Relaxed structures from a DFT study of atomic Cl adsorbed on Mo(110) precovered with 8.9 Cl per nm²

They can include metastable forms and reference structures, such as a clean host or a free molecule. Learned potentials proposed many of the starting structures, and made any amorphous part.

A slab (Cl10Mo64), relaxed in rev-vdW-DF2 with the first 32 atoms held:
74
Lattice="10.9074 0 0 -3.6358 10.2836 0 0 0 22.5" pbc="T T F"
Mo 0 0 6
Mo 2.727 0 6
Mo 5.454 0 6
Mo 8.181 0 6
Mo -0.909 2.571 6
Mo 1.818 2.571 6
Mo 4.545 2.571 6
Mo 7.272 2.571 6
Mo -1.818 5.142 6
Mo 0.909 5.142 6
Mo 3.636 5.142 6
Mo 6.363 5.142 6
Mo -2.727 7.713 6
Mo 0 7.713 6
Mo 2.727 7.713 6
Mo 5.454 7.713 6
Mo 0.909 1.285 8.226
Mo 3.636 1.285 8.226
Mo 6.363 1.285 8.226
Mo 9.089 1.285 8.226
Mo 0 3.856 8.226
Mo 2.727 3.856 8.226
Mo 5.454 3.856 8.226
Mo 8.181 3.856 8.226
Mo -0.909 6.427 8.226
Mo 1.818 6.427 8.226
Mo 4.545 6.427 8.226
Mo 7.272 6.427 8.226
Mo -1.818 8.998 8.226
Mo 0.909 8.998 8.226
Mo 3.636 8.998 8.226
Mo 6.363 8.998 8.226
Mo 1.819 2.57 10.437
Mo 4.549 2.556 10.428
Mo 3.648 5.133 10.445
Mo 6.378 5.143 10.428
Mo -0.016 7.724 10.417
Mo 5.456 7.712 10.437
Mo -3.623 10.274 10.397
Mo 5.459 0.003 10.478
Mo 8.151 0.01 10.503
Mo 7.257 2.581 10.518
Mo 9.979 2.596 10.503
Mo 0.908 5.132 10.49
Mo 9.089 5.136 10.478
Mo -2.709 7.734 10.467
Mo 2.736 7.716 10.49
Mo -0.923 10.26 10.467
Mo 3.665 1.338 12.5
Mo 7.231 6.382 12.5
Mo 0.873 1.254 12.646
Mo 9.137 1.252 12.55
Mo 0.023 3.839 12.621
Mo 5.46 3.851 12.628
Mo 1.765 6.465 12.565
Mo 3.661 8.983 12.621
Mo 6.381 9.043 12.646
Mo 2.762 3.9 12.657
Mo -0.867 6.448 12.673
Mo 4.515 6.379 12.658
Mo -1.822 9.001 12.66
Mo 0.903 8.952 12.672
Mo 6.323 1.321 12.873
Mo 8.132 3.881 12.872
Cl 1.33 2.831 14.54
Cl 5.046 8.086 14.54
Cl 4.721 2.33 14.596
Cl -1.098 4.839 14.597
Cl 6.648 5.056 14.596
Cl 2.893 5.667 14.608
Cl -0.561 8.109 14.621
Cl 2.343 9.705 14.598
Cl -3.129 9.925 14.606
Cl 8.105 1.981 14.659

A slab (Cl10Mo64), relaxed in rev-vdW-DF2 with the first 32 atoms held:
74
Lattice="10.9074 0 0 -3.6358 10.2836 0 0 0 22.5" pbc="T T F"
Mo 0 0 6
Mo 2.727 0 6
Mo 5.454 0 6
Mo 8.181 0 6
Mo -0.909 2.571 6
Mo 1.818 2.571 6
Mo 4.545 2.571 6
Mo 7.272 2.571 6
Mo -1.818 5.142 6
Mo 0.909 5.142 6
Mo 3.636 5.142 6
Mo 6.363 5.142 6
Mo -2.727 7.713 6
Mo 0 7.713 6
Mo 2.727 7.713 6
Mo 5.454 7.713 6
Mo 0.909 1.285 8.226
Mo 3.636 1.285 8.226
Mo 6.363 1.285 8.226
Mo 9.089 1.285 8.226
Mo 0 3.856 8.226
Mo 2.727 3.856 8.226
Mo 5.454 3.856 8.226
Mo 8.181 3.856 8.226
Mo -0.909 6.427 8.226
Mo 1.818 6.427 8.226
Mo 4.545 6.427 8.226
Mo 7.272 6.427 8.226
Mo -1.818 8.998 8.226
Mo 0.909 8.998 8.226
Mo 3.636 8.998 8.226
Mo 6.363 8.998 8.226
Mo -0.915 2.586 10.429
Mo 3.62 5.152 10.409
Mo 0.016 7.703 10.408
Mo 4.55 10.269 10.428
Mo 2.731 0.005 10.489
Mo 5.452 0.011 10.451
Mo 10.888 0 10.481
Mo 1.82 2.56 10.45
Mo 4.54 2.567 10.489
Mo 7.291 2.571 10.481
Mo -1.816 5.14 10.466
Mo 6.393 5.134 10.503
Mo 0.931 5.158 10.467
Mo 2.705 7.697 10.468
Mo 5.451 7.715 10.466
Mo 8.15 7.721 10.503
Mo -0.028 3.795 12.504
Mo 3.664 9.06 12.503
Mo 0.893 1.249 12.638
Mo 6.378 1.324 12.638
Mo 9.09 1.286 12.641
Mo 5.406 3.894 12.558
Mo 4.528 6.389 12.65
Mo 7.271 6.427 12.608
Mo -0.892 6.466 12.649
Mo -1.771 8.96 12.558
Mo 3.635 1.286 12.652
Mo 2.758 3.866 12.672
Mo 1.818 6.428 12.657
Mo 0.878 8.989 12.672
Mo 8.213 3.811 12.877
Mo 6.33 9.044 12.878
Cl 4.906 0.297 14.582
Cl 2.366 2.275 14.582
Cl 9.825 2.796 14.593
Cl 3.08 5.492 14.606
Cl 8.621 5.693 14.58
Cl 5.923 7.162 14.581
Cl 0.556 7.364 14.606
Cl -2.833 9.694 14.649
Cl 4.717 10.059 14.593
Cl 6.468 3.164 14.65

A slab (Cl10Mo64), relaxed in rev-vdW-DF2 with the first 32 atoms held:
74
Lattice="10.9074 0 0 -3.6358 10.2836 0 0 0 22.5" pbc="T T F"
Mo 0 0 6
Mo 2.727 0 6
Mo 5.454 0 6
Mo 8.181 0 6
Mo -0.909 2.571 6
Mo 1.818 2.571 6
Mo 4.545 2.571 6
Mo 7.272 2.571 6
Mo -1.818 5.142 6
Mo 0.909 5.142 6
Mo 3.636 5.142 6
Mo 6.363 5.142 6
Mo -2.727 7.713 6
Mo 0 7.713 6
Mo 2.727 7.713 6
Mo 5.454 7.713 6
Mo 0.909 1.285 8.226
Mo 3.636 1.285 8.226
Mo 6.363 1.285 8.226
Mo 9.089 1.285 8.226
Mo 0 3.856 8.226
Mo 2.727 3.856 8.226
Mo 5.454 3.856 8.226
Mo 8.181 3.856 8.226
Mo -0.909 6.427 8.226
Mo 1.818 6.427 8.226
Mo 4.545 6.427 8.226
Mo 7.272 6.427 8.226
Mo -1.818 8.998 8.226
Mo 0.909 8.998 8.226
Mo 3.636 8.998 8.226
Mo 6.363 8.998 8.226
Mo 5.452 0.001 10.438
Mo 4.529 2.569 10.428
Mo 7.258 2.58 10.444
Mo -1.819 5.144 10.438
Mo 6.359 5.157 10.428
Mo -0.013 7.722 10.396
Mo -3.62 10.272 10.417
Mo -0.909 2.581 10.491
Mo 1.819 2.576 10.477
Mo 0.928 5.117 10.503
Mo 3.65 5.131 10.518
Mo -2.713 7.736 10.467
Mo 2.756 7.703 10.503
Mo 5.448 7.71 10.478
Mo -0.927 10.262 10.467
Mo 4.535 10.28 10.49
Mo 3.675 1.331 12.5
Mo 7.24 6.376 12.5
Mo 9.142 1.248 12.565
Mo -0.023 3.874 12.62
Mo 5.447 3.859 12.629
Mo -0.873 6.459 12.645
Mo 1.769 6.461 12.551
Mo 0.89 8.953 12.645
Mo 3.612 9.014 12.62
Mo 0.867 1.264 12.673
Mo 6.394 1.335 12.657
Mo 8.143 3.811 12.66
Mo -1.814 8.995 12.661
Mo 6.368 9.047 12.673
Mo 2.773 3.831 12.872
Mo 4.583 6.389 12.871
Cl -1.33 4.882 14.539
Cl 2.224 9.912 14.537
Cl 8.012 2.047 14.609
Cl 4.259 2.657 14.597
Cl 1.097 2.874 14.598
Cl 6.189 5.381 14.597
Cl -0.508 8.071 14.607
Cl 4.926 8.29 14.597
Cl -3.076 9.886 14.621
Cl 2.801 5.731 14.659

A slab (Cl10Mo64), relaxed in rev-vdW-DF2 with the first 32 atoms held:
74
Lattice="10.9074 0 0 -3.6358 10.2836 0 0 0 22.5" pbc="T T F"
Mo 0 0 6
Mo 2.727 0 6
Mo 5.454 0 6
Mo 8.181 0 6
Mo -0.909 2.571 6
Mo 1.818 2.571 6
Mo 4.545 2.571 6
Mo 7.272 2.571 6
Mo -1.818 5.142 6
Mo 0.909 5.142 6
Mo 3.636 5.142 6
Mo 6.363 5.142 6
Mo -2.727 7.713 6
Mo 0 7.713 6
Mo 2.727 7.713 6
Mo 5.454 7.713 6
Mo 0.909 1.285 8.226
Mo 3.636 1.285 8.226
Mo 6.363 1.285 8.226
Mo 9.089 1.285 8.226
Mo 0 3.856 8.226
Mo 2.727 3.856 8.226
Mo 5.454 3.856 8.226
Mo 8.181 3.856 8.226
Mo -0.909 6.427 8.226
Mo 1.818 6.427 8.226
Mo 4.545 6.427 8.226
Mo 7.272 6.427 8.226
Mo -1.818 8.998 8.226
Mo 0.909 8.998 8.226
Mo 3.636 8.998 8.226
Mo 6.363 8.998 8.226
Mo 4.53 2.572 10.429
Mo 6.379 5.142 10.428
Mo -0.015 7.724 10.409
Mo -3.621 10.272 10.408
Mo 5.465 0.002 10.45
Mo 1.821 2.57 10.466
Mo 7.265 2.59 10.482
Mo 9.981 2.597 10.502
Mo 0.928 5.116 10.503
Mo 3.643 5.124 10.48
Mo 9.087 5.143 10.466
Mo -2.719 7.739 10.468
Mo 2.728 7.72 10.488
Mo 5.442 7.711 10.451
Mo -0.917 10.258 10.467
Mo 4.542 10.279 10.488
Mo 3.686 1.332 12.503
Mo 7.225 6.38 12.504
Mo 0.879 1.256 12.649
Mo 6.394 1.315 12.638
Mo 9.141 1.253 12.558
Mo 0.001 3.855 12.607
Mo 5.455 3.861 12.643
Mo 4.516 6.405 12.634
Mo -0.878 6.456 12.649
Mo 1.769 6.459 12.559
Mo -1.818 8.998 12.658
Mo 0.912 8.966 12.673
Mo 3.634 8.999 12.653
Mo 6.361 9.03 12.672
Mo 2.783 3.844 12.877
Mo 8.129 3.874 12.878
Cl 8.096 2.01 14.649
Cl 4.277 2.663 14.592
Cl 1.145 2.827 14.579
Cl -1.137 4.883 14.581
Cl 6.638 5.054 14.594
Cl -0.514 8.12 14.605
Cl 4.99 8.128 14.581
Cl -3.122 9.875 14.605
Cl 2.28 9.866 14.585
Cl 2.803 5.7 14.653

A slab (Cl11Mo64), relaxed in rev-vdW-DF2 with the first 32 atoms held:
75
Lattice="10.9074 0 0 -3.6358 10.2836 0 0 0 22.5" pbc="T T F"
Mo 0 0 6
Mo 2.727 0 6
Mo 5.454 0 6
Mo 8.181 0 6
Mo -0.909 2.571 6
Mo 1.818 2.571 6
Mo 4.545 2.571 6
Mo 7.272 2.571 6
Mo -1.818 5.142 6
Mo 0.909 5.142 6
Mo 3.636 5.142 6
Mo 6.363 5.142 6
Mo -2.727 7.713 6
Mo 0 7.713 6
Mo 2.727 7.713 6
Mo 5.454 7.713 6
Mo 0.909 1.285 8.226
Mo 3.636 1.285 8.226
Mo 6.363 1.285 8.226
Mo 9.089 1.285 8.226
Mo 0 3.856 8.226
Mo 2.727 3.856 8.226
Mo 5.454 3.856 8.226
Mo 8.181 3.856 8.226
Mo -0.909 6.427 8.226
Mo 1.818 6.427 8.226
Mo 4.545 6.427 8.226
Mo 7.272 6.427 8.226
Mo -1.818 8.998 8.226
Mo 0.909 8.998 8.226
Mo 3.636 8.998 8.226
Mo 6.363 8.998 8.226
Mo -0.903 2.571 10.383
Mo 7.267 2.559 10.444
Mo 0.911 5.136 10.383
Mo 0.009 7.721 10.444
Mo 2.731 7.706 10.383
Mo 1.829 10.276 10.392
Mo 4.552 10.282 10.384
Mo 0.001 0.003 10.507
Mo 2.704 0.013 10.516
Mo 1.812 2.575 10.503
Mo 4.525 2.588 10.516
Mo -1.819 5.142 10.456
Mo 3.634 5.14 10.507
Mo 6.349 5.153 10.543
Mo 5.453 7.713 10.497
Mo 8.165 7.722 10.543
Mo 9.14 1.327 12.491
Mo 0.007 3.85 12.511
Mo 1.798 6.369 12.491
Mo 3.569 9.043 12.492
Mo 3.755 1.202 12.579
Mo 6.353 1.295 12.642
Mo 5.474 3.833 12.642
Mo -1.789 8.987 12.642
Mo 0.895 9.005 12.64
Mo 8.17 3.856 12.696
Mo -0.911 6.438 12.696
Mo 7.285 6.419 12.654
Mo 0.88 1.343 12.849
Mo 2.663 3.865 12.848
Mo 4.473 6.5 12.803
Mo 6.27 9.042 12.802
Cl -0.701 2.438 14.55
Cl 1.102 4.991 14.548
Cl 2.837 7.639 14.48
Cl 4.647 10.207 14.476
Cl 2.659 1.976 14.623
Cl 6.695 2.781 14.622
Cl 4.272 4.713 14.621
Cl 8.617 5.476 14.608
Cl 6.061 7.284 14.642
Cl -0.389 8.187 14.622
Cl -3.021 9.826 14.621

A slab (Cl11Mo64), relaxed in rev-vdW-DF2 with the first 32 atoms held:
75
Lattice="10.9074 0 0 -3.6358 10.2836 0 0 0 22.5" pbc="T T F"
Mo 0 0 6
Mo 2.727 0 6
Mo 5.454 0 6
Mo 8.181 0 6
Mo -0.909 2.571 6
Mo 1.818 2.571 6
Mo 4.545 2.571 6
Mo 7.272 2.571 6
Mo -1.818 5.142 6
Mo 0.909 5.142 6
Mo 3.636 5.142 6
Mo 6.363 5.142 6
Mo -2.727 7.713 6
Mo 0 7.713 6
Mo 2.727 7.713 6
Mo 5.454 7.713 6
Mo 0.909 1.285 8.226
Mo 3.636 1.285 8.226
Mo 6.363 1.285 8.226
Mo 9.089 1.285 8.226
Mo 0 3.856 8.226
Mo 2.727 3.856 8.226
Mo 5.454 3.856 8.226
Mo 8.181 3.856 8.226
Mo -0.909 6.427 8.226
Mo 1.818 6.427 8.226
Mo 4.545 6.427 8.226
Mo 7.272 6.427 8.226
Mo -1.818 8.998 8.226
Mo 0.909 8.998 8.226
Mo 3.636 8.998 8.226
Mo 6.363 8.998 8.226
Mo 2.719 0.008 10.345
Mo 6.362 5.132 10.344
Mo 4.54 2.562 10.427
Mo -0.018 7.735 10.427
Mo 8.173 7.712 10.409
Mo 7.265 10.273 10.445
Mo 1.826 2.585 10.467
Mo 7.272 2.561 10.47
Mo 9.996 2.574 10.524
Mo 0.921 5.141 10.509
Mo 3.646 5.133 10.491
Mo -1.807 5.16 10.459
Mo 2.743 7.704 10.539
Mo 5.464 7.697 10.487
Mo 1.808 10.28 10.506
Mo 4.542 10.279 10.541
Mo 3.524 1.158 12.523
Mo 5.54 3.976 12.513
Mo 7.138 6.279 12.499
Mo -1.697 9.113 12.498
Mo 0.861 1.303 12.645
Mo 1.695 6.526 12.612
Mo 3.661 8.989 12.639
Mo 9.102 1.276 12.661
Mo 2.816 3.828 12.743
Mo 8.244 3.826 12.685
Mo 0.011 3.883 12.654
Mo -0.952 6.442 12.657
Mo 6.476 8.952 12.731
Mo 6.294 1.366 12.758
Mo 0.966 8.941 12.788
Mo 4.51 6.416 12.881
Cl -2.706 7.672 14.296
Cl 4.512 2.556 14.367
Cl 10.423 0.383 14.62
Cl 7.838 2.235 14.62
Cl 1.29 2.925 14.588
Cl -1.183 4.892 14.627
Cl 6.073 5.284 14.609
Cl 2.789 5.7 14.637
Cl 4.936 8.179 14.639
Cl -0.58 9.914 14.591
Cl 2.433 9.861 14.616

A slab (Cl11Mo64), relaxed in rev-vdW-DF2 with the first 32 atoms held:
75
Lattice="10.9074 0 0 -3.6358 10.2836 0 0 0 22.5" pbc="T T F"
Mo 0 0 6
Mo 2.727 0 6
Mo 5.454 0 6
Mo 8.181 0 6
Mo -0.909 2.571 6
Mo 1.818 2.571 6
Mo 4.545 2.571 6
Mo 7.272 2.571 6
Mo -1.818 5.142 6
Mo 0.909 5.142 6
Mo 3.636 5.142 6
Mo 6.363 5.142 6
Mo -2.727 7.713 6
Mo 0 7.713 6
Mo 2.727 7.713 6
Mo 5.454 7.713 6
Mo 0.909 1.285 8.226
Mo 3.636 1.285 8.226
Mo 6.363 1.285 8.226
Mo 9.089 1.285 8.226
Mo 0 3.856 8.226
Mo 2.727 3.856 8.226
Mo 5.454 3.856 8.226
Mo 8.181 3.856 8.226
Mo -0.909 6.427 8.226
Mo 1.818 6.427 8.226
Mo 4.545 6.427 8.226
Mo 7.272 6.427 8.226
Mo -1.818 8.998 8.226
Mo 0.909 8.998 8.226
Mo 3.636 8.998 8.226
Mo 6.363 8.998 8.226
Mo 8.181 0 10.351
Mo 9.987 2.555 10.372
Mo 0.909 5.142 10.389
Mo 2.738 7.729 10.373
Mo 5.448 0.005 10.453
Mo 1.817 2.575 10.47
Mo 4.53 2.581 10.548
Mo 7.266 2.575 10.453
Mo -1.814 5.142 10.469
Mo 3.632 5.142 10.47
Mo -2.713 7.703 10.548
Mo 0.001 7.709 10.469
Mo 5.46 7.709 10.453
Mo -3.63 10.28 10.454
Mo 2.727 0 10.573
Mo 6.363 5.142 10.573
Mo 9.072 1.261 12.466
Mo -0.047 3.789 12.468
Mo 1.866 6.495 12.468
Mo 3.653 9.023 12.466
Mo 6.426 1.24 12.663
Mo 3.627 1.298 12.655
Mo 2.656 3.907 12.741
Mo 5.44 3.861 12.655
Mo -0.838 6.378 12.741
Mo 7.285 6.423 12.655
Mo -1.809 8.987 12.655
Mo 6.298 9.043 12.664
Mo 0.843 1.316 12.793
Mo 8.231 3.805 12.793
Mo 4.495 6.479 12.793
Mo 0.974 8.969 12.793
Cl 0.909 5.142 14.432
Cl 9.896 2.427 14.515
Cl 2.828 7.857 14.515
Cl 4.952 0.41 14.592
Cl 2.361 2.172 14.633
Cl 6.719 2.907 14.591
Cl 4.193 4.763 14.633
Cl 8.532 5.521 14.633
Cl 6.007 7.377 14.591
Cl -0.543 8.112 14.633
Cl -3.135 9.874 14.591

A slab (Cl11Mo64), relaxed in rev-vdW-DF2 with the first 32 atoms held:
75
Lattice="10.9074 0 0 -3.6358 10.2836 0 0 0 22.5" pbc="T T F"
Mo 0 0 6
Mo 2.727 0 6
Mo 5.454 0 6
Mo 8.181 0 6
Mo -0.909 2.571 6
Mo 1.818 2.571 6
Mo 4.545 2.571 6
Mo 7.272 2.571 6
Mo -1.818 5.142 6
Mo 0.909 5.142 6
Mo 3.636 5.142 6
Mo 6.363 5.142 6
Mo -2.727 7.713 6
Mo 0 7.713 6
Mo 2.727 7.713 6
Mo 5.454 7.713 6
Mo 0.909 1.285 8.226
Mo 3.636 1.285 8.226
Mo 6.363 1.285 8.226
Mo 9.089 1.285 8.226
Mo 0 3.856 8.226
Mo 2.727 3.856 8.226
Mo 5.454 3.856 8.226
Mo 8.181 3.856 8.226
Mo -0.909 6.427 8.226
Mo 1.818 6.427 8.226
Mo 4.545 6.427 8.226
Mo 7.272 6.427 8.226
Mo -1.818 8.998 8.226
Mo 0.909 8.998 8.226
Mo 3.636 8.998 8.226
Mo 6.363 8.998 8.226
Mo 0.911 5.141 10.344
Mo 4.555 10.276 10.347
Mo -0.907 2.573 10.414
Mo 7.275 2.564 10.448
Mo 2.732 7.708 10.412
Mo 1.827 10.267 10.394
Mo 0.002 0.005 10.505
Mo 2.715 0.004 10.508
Mo 1.809 2.576 10.499
Mo 4.516 2.594 10.52
Mo 3.629 5.144 10.506
Mo 6.363 5.141 10.54
Mo 9.089 5.134 10.463
Mo 0.017 7.723 10.455
Mo 5.449 7.711 10.498
Mo 8.159 7.724 10.546
Mo 9.044 1.168 12.496
Mo 0.113 3.963 12.511
Mo 1.745 6.247 12.511
Mo 3.667 9.16 12.514
Mo 3.749 1.2 12.582
Mo 6.31 1.317 12.608
Mo 5.479 3.837 12.649
Mo 8.243 3.792 12.74
Mo 7.282 6.404 12.66
Mo -0.946 6.454 12.664
Mo 4.477 6.495 12.747
Mo -1.781 8.994 12.65
Mo 0.948 8.966 12.654
Mo 0.867 1.35 12.76
Mo 6.345 8.99 12.848
Mo 2.752 3.817 12.913
Cl 2.745 7.701 14.326
Cl -0.836 2.522 14.371
Cl 2.682 1.952 14.649
Cl 6.695 2.739 14.616
Cl 1.183 4.915 14.619
Cl 8.622 5.476 14.607
Cl -0.401 8.171 14.612
Cl -2.988 9.872 14.635
Cl 4.764 10.123 14.579
Cl 4.316 4.736 14.656
Cl 6.065 7.253 14.662

A slab (Cl11Mo64), relaxed in rev-vdW-DF2 with the first 32 atoms held:
75
Lattice="10.9074 0 0 -3.6358 10.2836 0 0 0 22.5" pbc="T T F"
Mo 0 0 6
Mo 2.727 0 6
Mo 5.454 0 6
Mo 8.181 0 6
Mo -0.909 2.571 6
Mo 1.818 2.571 6
Mo 4.545 2.571 6
Mo 7.272 2.571 6
Mo -1.818 5.142 6
Mo 0.909 5.142 6
Mo 3.636 5.142 6
Mo 6.363 5.142 6
Mo -2.727 7.713 6
Mo 0 7.713 6
Mo 2.727 7.713 6
Mo 5.454 7.713 6
Mo 0.909 1.285 8.226
Mo 3.636 1.285 8.226
Mo 6.363 1.285 8.226
Mo 9.089 1.285 8.226
Mo 0 3.856 8.226
Mo 2.727 3.856 8.226
Mo 5.454 3.856 8.226
Mo 8.181 3.856 8.226
Mo -0.909 6.427 8.226
Mo 1.818 6.427 8.226
Mo 4.545 6.427 8.226
Mo 7.272 6.427 8.226
Mo -1.818 8.998 8.226
Mo 0.909 8.998 8.226
Mo 3.636 8.998 8.226
Mo 6.363 8.998 8.226
Mo 0.009 0.006 10.341
Mo 3.633 5.131 10.341
Mo 6.357 5.153 10.424
Mo 5.467 7.703 10.393
Mo 8.168 7.714 10.424
Mo 2.744 0.011 10.476
Mo 8.175 0 10.469
Mo 1.814 2.573 10.452
Mo 4.54 2.55 10.476
Mo 7.274 2.575 10.498
Mo 9.979 2.576 10.524
Mo 9.081 5.147 10.541
Mo 0.897 5.158 10.524
Mo -0.004 7.708 10.498
Mo 2.725 7.718 10.469
Mo 5.437 0.012 10.552
Mo 0.78 1.167 12.542
Mo 2.795 4.016 12.542
Mo 4.39 6.269 12.501
Mo 6.458 9.197 12.501
Mo 5.471 3.814 12.602
Mo -0.974 6.486 12.65
Mo 3.732 8.929 12.577
Mo -1.774 8.996 12.602
Mo 8.104 3.898 12.65
Mo 7.136 6.522 12.695
Mo 6.437 1.216 12.764
Mo 3.491 1.387 12.778
Mo 8.959 1.365 12.806
Mo 0.067 3.809 12.784
Mo 1.699 6.522 12.805
Mo 0.998 8.952 12.763
Cl 5.36 7.778 14.258
Cl 1.768 2.606 14.394
Cl 10.394 0.247 14.6
Cl 5.076 2.261 14.59
Cl 9.304 3.067 14.639
Cl 6.78 4.857 14.593
Cl 3.232 5.541 14.6
Cl 0.209 5.631 14.64
Cl -2.32 7.415 14.592
Cl 2.663 9.686 14.635
Cl -0.44 9.887 14.59

A slab (Cl10Mo64), relaxed in rev-vdW-DF2 with the first 32 atoms held:
74
Lattice="10.9074 0 0 -3.6358 10.2836 0 0 0 22.5" pbc="T T F"
Mo 0 0 6
Mo 2.727 0 6
Mo 5.454 0 6
Mo 8.181 0 6
Mo -0.909 2.571 6
Mo 1.818 2.571 6
Mo 4.545 2.571 6
Mo 7.272 2.571 6
Mo -1.818 5.142 6
Mo 0.909 5.142 6
Mo 3.636 5.142 6
Mo 6.363 5.142 6
Mo -2.727 7.713 6
Mo 0 7.713 6
Mo 2.727 7.713 6
Mo 5.454 7.713 6
Mo 0.909 1.285 8.226
Mo 3.636 1.285 8.226
Mo 6.363 1.285 8.226
Mo 9.089 1.285 8.226
Mo 0 3.856 8.226
Mo 2.727 3.856 8.226
Mo 5.454 3.856 8.226
Mo 8.181 3.856 8.226
Mo -0.909 6.427 8.226
Mo 1.818 6.427 8.226
Mo 4.545 6.427 8.226
Mo 7.272 6.427 8.226
Mo -1.818 8.998 8.226
Mo 0.909 8.998 8.226
Mo 3.636 8.998 8.226
Mo 6.363 8.998 8.226
Mo 1.824 2.568 10.429
Mo 4.55 2.557 10.423
Mo 3.648 5.133 10.432
Mo 6.377 5.142 10.424
Mo -2.711 7.717 10.422
Mo -0.013 7.722 10.413
Mo 5.459 7.708 10.429
Mo -3.634 10.282 10.4
Mo -0.908 10.267 10.422
Mo 5.462 0 10.49
Mo 7.269 2.573 10.528
Mo -1.816 5.134 10.491
Mo 0.903 5.14 10.498
Mo 2.727 7.718 10.498
Mo 8.159 0.015 10.553
Mo 9.977 2.586 10.553
Mo 3.634 1.319 12.504
Mo 7.239 6.418 12.504
Mo -1.843 9.015 12.536
Mo 0.961 1.213 12.639
Mo 5.465 3.846 12.597
Mo 0.039 3.856 12.633
Mo 2.768 3.921 12.645
Mo 4.499 6.366 12.648
Mo 1.738 6.483 12.59
Mo 3.649 8.961 12.633
Mo 6.448 8.972 12.639
Mo 9.132 1.256 12.653
Mo -0.856 6.448 12.704
Mo 0.906 8.942 12.704
Mo 6.307 1.294 12.872
Mo 8.151 3.905 12.87
Cl 1.391 2.854 14.515
Cl 5.044 8.022 14.517
Cl 10.547 0.255 14.584
Cl 4.692 2.315 14.574
Cl -1.074 4.858 14.625
Cl 6.65 5.088 14.574
Cl 2.898 5.665 14.603
Cl -0.807 8.281 14.614
Cl 2.332 9.674 14.625
Cl 7.947 2.094 14.663
